Relaxed crystal structures

RbRuP (P4/nmm), relaxed in rev-vdW-DF2:
{"group": "P4/nmm", "origin": 2, "cell": {"a": 4.046, "c": 10.651}, "sites": [["Rb", "2c", 0.25, 0.25, 0.2861], ["Ru", "2a", 0.75, 0.25, 0], ["P", "2c", 0.25, 0.25, 0.8921]]}

LaRuSi (P4/nmm), relaxed in rev-vdW-DF2:
{"group": "P4/nmm", "origin": 2, "cell": {"a": 4.242, "c": 7.033}, "sites": [["La", "2c", 0.25, 0.25, 0.3201], ["Ru", "2a", 0.75, 0.25, 0], ["Si", "2c", 0.25, 0.25, 0.8302]]}

LaRuSi3 (I4mm), relaxed in rev-vdW-DF2:
{"group": "I4mm", "cell": {"a": 4.269, "c": 9.945}, "sites": [["La", "2a", 0, 0, 0], ["Ru", "2a", 0, 0, 0.6561], ["Si", "2a", 0, 0, 0.4189], ["Si", "4b", 0, 0.5, 0.2617]]}

MgRuSn4 (I4/mcm), relaxed in rev-vdW-DF2:
{"group": "I4/mcm", "cell": {"a": 6.797, "c": 11.347}, "sites": [["Mg", "4c", 0, 0, 0], ["Ru", "4a", 0, 0, 0.25], ["Sn", "16l", 0.1549, 0.6549, 0.1397]]}

LiRuSn4 (I4/mcm), relaxed in rev-vdW-DF2:
{"group": "I4/mcm", "cell": {"a": 6.674, "c": 11.22}, "sites": [["Li", "4c", 0, 0, 0], ["Ru", "4a", 0, 0, 0.25], ["Sn", "16l", 0.16, 0.66, 0.137]]}

LiRuGa2 (Fm-3m), relaxed in rev-vdW-DF2:
{"group": "Fm-3m", "cell": {"a": 6.036}, "sites": [["Ru", "4a", 0, 0, 0], ["Li", "4b", 0.5, 0.5, 0.5], ["Ga", "8c", 0.25, 0.25, 0.25]]}

Y2RuGa6 (Fm-3m), relaxed in rev-vdW-DF2:
{"group": "Fm-3m", "cell": {"a": 8.736}, "sites": [["Ru", "4a", 0, 0, 0], ["Y", "8c", 0.25, 0.25, 0.25], ["Ga", "24e", 0.2828, 0, 0]]}

Dy2RuGa6 (Fm-3m), relaxed in rev-vdW-DF2:
{"group": "Fm-3m", "cell": {"a": 8.718}, "sites": [["Ru", "4a", 0, 0, 0], ["Dy", "8c", 0.25, 0.25, 0.25], ["Ga", "24e", 0.2828, 0, 0]]}

Y2RuGa6 (Fm-3m), relaxed in PBE:
{"group": "Fm-3m", "cell": {"a": 8.783}, "sites": [["Ru", "4a", 0, 0, 0], ["Y", "8c", 0.25, 0.25, 0.25], ["Ga", "24e", 0.2829, 0, 0]]}
